Relaxed structures: Zr4BTe4

In Zr4BTe4, one Te atom in 12 (4-fold site) was replaced by P or Se. All runs used one cell of 27 atoms, in which the atoms and the lattice relaxed.

Zr4BTe4 (C2/m), relaxed in r2SCAN:
{"group": "C2/m", "cell": {"a": 13.592, "b": 3.825, "c": 10.008, "beta": 121.28}, "sites": [["B", "2a", 0, 0, 0], ["Te", "4i", 0.1045, 0.5, 0.407], ["Te", "4i", 0.1903, 0, 0.8006], ["Zr", "4i", 0.0743, 0.5, 0.921], ["Zr", "4i", 0.1701, 0, 0.2506]]}

Zr4BTe4 (C2/m), relaxed in HSE06:
{"group": "C2/m", "cell": {"a": 13.5, "b": 3.792, "c": 9.949, "beta": 121.33}, "sites": [["B", "2a", 0, 0, 0], ["Te", "4i", 0.1047, 0.5, 0.408], ["Te", "4i", 0.1889, 0, 0.7996], ["Zr", "4i", 0.0747, 0.5, 0.9207], ["Zr", "4i", 0.1706, 0, 0.2509]]}

P substituting for Te (4-fold site) in Zr4BTe4 (C2/m), 1 in 12, relaxed in r2SCAN:
27
Lattice="6.8057 -5.7163 -0.0064 6.8057 5.7163 -0.0064 -5.2481 0 8.4328" pbc="T T T"
B 0.03 0 0.049
Zr 5.39 -3.801 0.658
Zr 5.385 0 0.659
Zr 5.39 3.801 0.658
Te 9.981 0 1.624
Te 3.182 -1.898 1.727
Te 3.182 1.898 1.727
Zr 7.826 -1.888 2.107
Zr 7.826 1.888 2.107
Zr 1.033 0 2.276
Te 6.062 -3.786 3.44
Te 6.094 0 3.44
Te 6.062 3.786 3.44
Te 2.291 -3.808 4.979
Te 2.291 3.808 4.979
P 2.046 0 5.157
Zr 0.586 -1.821 6.211
Zr 0.586 1.821 6.211
Zr 7.378 0 6.303
Te 5.203 -1.912 6.713
Te 5.203 1.912 6.713
Te -1.641 0 6.754
Zr 2.966 0 7.628
Zr 3 -3.8 7.768
Zr 3 3.8 7.768
B 1.56 -1.9 8.399
B 1.56 1.9 8.399

P substituting for Te (4-fold site) in Zr4BTe4 (C2/m), 1 in 12, relaxed in PBEsol:
27
Lattice="6.6963 -5.6037 -0.0046 6.6963 5.6037 -0.0046 -5.1616 0 8.2711" pbc="T T T"
B 0.037 0 0.062
Zr 5.284 -3.723 0.648
Zr 5.278 0 0.645
Zr 5.284 3.723 0.648
Te 9.839 0 1.616
Te 3.158 -1.857 1.735
Te 3.158 1.857 1.735
Zr 7.696 -1.856 2.095
Zr 7.696 1.856 2.095
Zr 1.016 0 2.299
Te 5.897 -3.704 3.418
Te 5.954 0 3.418
Te 5.897 3.704 3.418
Te 2.313 -3.738 4.842
Te 2.313 3.738 4.842
P 2.054 0 4.989
Zr 0.581 -1.799 6.068
Zr 0.581 1.799 6.068
Zr 7.27 0 6.169
Te 5.099 -1.874 6.546
Te 5.099 1.874 6.546
Te -1.63 0 6.581
Zr 2.937 0 7.475
Zr 2.977 -3.73 7.623
Zr 2.977 3.73 7.623
B 1.539 -1.862 8.238
B 1.539 1.862 8.238

P substituting for Te (4-fold site) in Zr4BTe4 (C2/m), 1 in 12, relaxed in HSE06:
27
Lattice="6.7631 -5.6706 -0.0118 6.7631 5.6706 -0.0118 -5.222 0 8.3802" pbc="T T T"
B 0.031 0 0.05
Zr 5.351 -3.766 0.651
Zr 5.345 0 0.653
Zr 5.351 3.766 0.651
Te 9.928 0 1.608
Te 3.17 -1.884 1.722
Te 3.17 1.884 1.722
Zr 7.779 -1.868 2.09
Zr 7.779 1.868 2.09
Zr 1.027 0 2.27
Te 6.013 -3.753 3.42
Te 6.049 0 3.422
Te 6.013 3.753 3.42
Te 2.275 -3.779 4.935
Te 2.275 3.779 4.935
P 2.037 0 5.101
Zr 0.576 -1.803 6.166
Zr 0.576 1.803 6.166
Zr 7.322 0 6.254
Te 5.158 -1.9 6.655
Te -1.646 0 6.702
Te 5.158 1.9 6.655
Zr 2.947 0 7.573
Zr 2.98 -3.766 7.712
Zr 2.98 3.766 7.712
B 1.545 -1.886 8.341
B 1.545 1.886 8.341

Se substituting for Te (4-fold site) in Zr4BTe4 (C2/m), 1 in 12, relaxed in r2SCAN:
27
Lattice="6.7918 -5.7205 0.0066 6.7918 5.7205 0.0066 -5.2214 0 8.5075" pbc="T T T"
B 0.012 0 0.006
Zr 5.373 -3.811 0.667
Zr 5.372 0 0.676
Zr 5.373 3.811 0.667
Te 3.175 -1.9 1.727
Te 9.962 0 1.683
Te 3.175 1.9 1.727
Zr 7.802 -1.905 2.139
Zr 7.802 1.905 2.139
Zr 1.01 0 2.151
Te 6.086 -3.818 3.472
Te 6.091 0 3.474
Te 6.086 3.818 3.472
Te 2.287 -3.803 5.041
Te 2.287 3.803 5.041
Se 2.129 0 5.213
Zr 0.586 -1.877 6.351
Zr 7.371 0 6.379
Zr 0.586 1.877 6.351
Te 5.2 -1.91 6.795
Te -1.605 0 6.813
Te 5.2 1.91 6.795
Zr 3 -3.808 7.843
Zr 2.978 0 7.802
Zr 3 3.808 7.843
B 1.574 -1.902 8.504
B 1.574 1.902 8.504

Se substituting for Te (4-fold site) in Zr4BTe4 (C2/m), 1 in 12, relaxed in PBEsol:
27
Lattice="6.6851 -5.6061 0.0014 6.6851 5.6061 0.0014 -5.1458 0 8.3396" pbc="T T T"
B 0.019 0 0.023
Zr 5.271 -3.733 0.654
Zr 5.271 0 0.656
Zr 5.271 3.733 0.654
Te 3.152 -1.86 1.729
Te 9.826 0 1.668
Te 3.152 1.86 1.729
Zr 7.679 -1.869 2.119
Zr 7.679 1.869 2.119
Zr 0.995 0 2.171
Te 5.923 -3.733 3.445
Te 5.949 0 3.444
Te 5.923 3.733 3.445
Te 2.299 -3.734 4.892
Te 2.299 3.734 4.892
Se 2.126 0 5.03
Zr 0.573 -1.845 6.189
Zr 7.254 0 6.226
Zr 0.573 1.845 6.189
Te 5.087 -1.872 6.615
Te -1.609 0 6.634
Te 5.087 1.872 6.615
Zr 2.946 0 7.627
Zr 2.968 -3.735 7.684
Zr 2.968 3.735 7.684
B 1.545 -1.864 8.329
B 1.545 1.864 8.329

Se substituting for Te (4-fold site) in Zr4BTe4 (C2/m), 1 in 12, relaxed in HSE06:
27
Lattice="6.746 -5.6757 -0.0012 6.746 5.6757 -0.0012 -5.196 0 8.4599" pbc="T T T"
B 0.012 0 0.01
Zr 5.328 -3.784 0.659
Zr 5.329 0 0.665
Zr 5.328 3.784 0.659
Te 3.164 -1.885 1.721
Te 9.905 0 1.67
Te 3.164 1.885 1.721
Zr 7.753 -1.891 2.118
Zr 1.005 0 2.144
Zr 7.753 1.891 2.118
Te 6.039 -3.785 3.451
Te 6.049 0 3.451
Te 6.039 3.785 3.451
Te 2.266 -3.775 4.999
Te 2.266 3.775 4.999
Se 2.105 0 5.165
Zr 0.57 -1.864 6.309
Zr 7.309 0 6.331
Zr 0.57 1.864 6.309
Te 5.145 -1.896 6.736
Te 5.145 1.896 6.736
Te -1.614 0 6.76
Zr 2.957 0 7.747
Zr 2.978 -3.782 7.789
Zr 2.978 3.782 7.789
B 1.555 -1.887 8.449
B 1.555 1.887 8.449
